Relaxed crystal structures

Zr5Al3C7 (P3m1), relaxed in r2SCAN:
{"group": "P3m1", "cell": {"a": 3.345, "c": 19.314}, "sites": [["Zr", "1a", 0, 0, 0], ["C", "1b", "1/3", "2/3", 0.0703], ["Zr", "1c", "2/3", "1/3", 0.138], ["C", "1a", 0, 0, 0.2127], ["Zr", "1b", "1/3", "2/3", 0.2754], ["C", "1c", "2/3", "1/3", 0.3606], ["Al", "1a", 0, 0, 0.3921], ["Al", "1c", "2/3", "1/3", 0.4871], ["C", "1a", 0, 0, 0.4976], ["Al", "1a", 0, 0, 0.6033], ["C", "1b", "1/3", "2/3", 0.6438], ["Zr", "1c", "2/3", "1/3", 0.7218], ["C", "1a", 0, 0, 0.7875], ["Zr", "1b", "1/3", "2/3", 0.8613], ["C", "1c", "2/3", "1/3", 0.929]]}

Zr7Al4C10 (P-3m1), relaxed in r2SCAN:
{"group": "P-3m1", "cell": {"a": 3.337, "c": 27.272}, "sites": [["Zr", "1a", 0, 0, 0], ["C", "2d", "1/3", "2/3", 0.0498], ["Zr", "2d", "2/3", "1/3", 0.0994], ["C", "2c", 0, 0, 0.1496], ["Zr", "2d", "1/3", "2/3", 0.1989], ["C", "2d", "2/3", "1/3", 0.2496], ["Zr", "2c", 0, 0, 0.2987], ["C", "2d", "1/3", "2/3", 0.3503], ["Al", "2d", "2/3", "1/3", 0.3832], ["C", "2d", "2/3", "1/3", 0.4543], ["Al", "2d", "1/3", "2/3", 0.4663]]}

Zr4Al2C5 (P-3m1), relaxed in r2SCAN:
{"group": "P-3m1", "cell": {"a": 3.378, "c": 13.991}, "sites": [["C", "1a", 0, 0, 0], ["Zr", "2d", "1/3", "2/3", 0.093], ["C", "2d", "2/3", "1/3", 0.1964], ["Zr", "2c", 0, 0, 0.2785], ["C", "2d", "1/3", "2/3", 0.4068], ["Al", "2d", "2/3", "1/3", 0.4383]]}

Zr6Al3BC7 (R3m), relaxed in r2SCAN:
{"group": "R3m", "cell": {"a": 3.361, "c": 66.855}, "sites": [["Zr", "3a", 0, 0, 0], ["C", "3a", 0, 0, 0.3539], ["Zr", "3a", 0, 0, 0.7068], ["C", "3a", 0, 0, 0.0614], ["Zr", "3a", 0, 0, 0.4136], ["C", "3a", 0, 0, 0.7696], ["Al", "3a", 0, 0, 0.1144], ["Al", "3a", 0, 0, 0.8097], ["B", "3a", 0, 0, 0.1464], ["Al", "3a", 0, 0, 0.1779], ["C", "3a", 0, 0, 0.5244], ["Zr", "3a", 0, 0, 0.8789], ["C", "3a", 0, 0, 0.232], ["Zr", "3a", 0, 0, 0.5861], ["C", "3a", 0, 0, 0.9393], ["Zr", "3a", 0, 0, 0.2931], ["C", "3a", 0, 0, 0.6466]]}

Zr8Al4C11 (R-3m), relaxed in r2SCAN:
{"group": "R-3m", "cell": {"a": 3.336, "c": 89.974}, "sites": [["C", "3a", 0, 0, 0], ["Zr", "6c", 0, 0, 0.3484], ["C", "6c", 0, 0, 0.6969], ["Zr", "6c", 0, 0, 0.0452], ["C", "6c", 0, 0, 0.3938], ["Zr", "6c", 0, 0, 0.7421], ["C", "6c", 0, 0, 0.0908], ["Zr", "6c", 0, 0, 0.439], ["C", "6c", 0, 0, 0.7879], ["Al", "6c", 0, 0, 0.1313], ["C", "6c", 0, 0, 0.1528], ["Al", "6c", 0, 0, 0.8231]]}

Zr8Al4C11 (R-3m), relaxed in r2SCAN:
{"group": "R-3m", "cell": {"a": 3.335, "c": 180.225}, "sites": [["C", "3a", 0, 0, 0], ["Zr", "6c", 0, 0, 0.6742], ["C", "6c", 0, 0, 0.3484], ["Zr", "6c", 0, 0, 0.0226], ["C", "6c", 0, 0, 0.6968], ["Zr", "6c", 0, 0, 0.3711], ["C", "6c", 0, 0, 0.0453], ["Zr", "6c", 0, 0, 0.7195], ["C", "6c", 0, 0, 0.3937], ["Zr", "6c", 0, 0, 0.0679], ["C", "6c", 0, 0, 0.7421], ["Zr", "6c", 0, 0, 0.4163], ["C", "6c", 0, 0, 0.0905], ["Zr", "6c", 0, 0, 0.7647], ["C", "6c", 0, 0, 0.439], ["Zr", "6c", 0, 0, 0.1131], ["C", "6c", 0, 0, 0.7876], ["Al", "6c", 0, 0, 0.4592], ["C", "6c", 0, 0, 0.47], ["Al", "6c", 0, 0, 0.8051], ["Al", "6c", 0, 0, 0.4819], ["C", "6c", 0, 0, 0.8172], ["Al", "6c", 0, 0, 0.8278], ["C", "3b", 0, 0, 0.5]]}

Zr8Al4C11 (P63/mmc), relaxed in r2SCAN:
{"group": "P6_3/mmc", "cell": {"a": 3.334, "c": 59.295}, "sites": [["Al", "2a", 0, 0, 0], ["C", "4f", "1/3", "2/3", 0.0202], ["Zr", "4f", "2/3", "1/3", 0.0409], ["C", "4e", 0, 0, 0.0652], ["Zr", "4f", "1/3", "2/3", 0.0868], ["C", "4f", "2/3", "1/3", 0.1108], ["Zr", "4e", 0, 0, 0.1324], ["C", "4f", "1/3", "2/3", 0.1569], ["Zr", "4f", "2/3", "1/3", 0.1777], ["C", "4e", 0, 0, 0.2044], ["Al", "4f", "1/3", "2/3", 0.2161], ["C", "2c", "1/3", "2/3", 0.25], ["Al", "2b", 0, 0, 0.25]]}
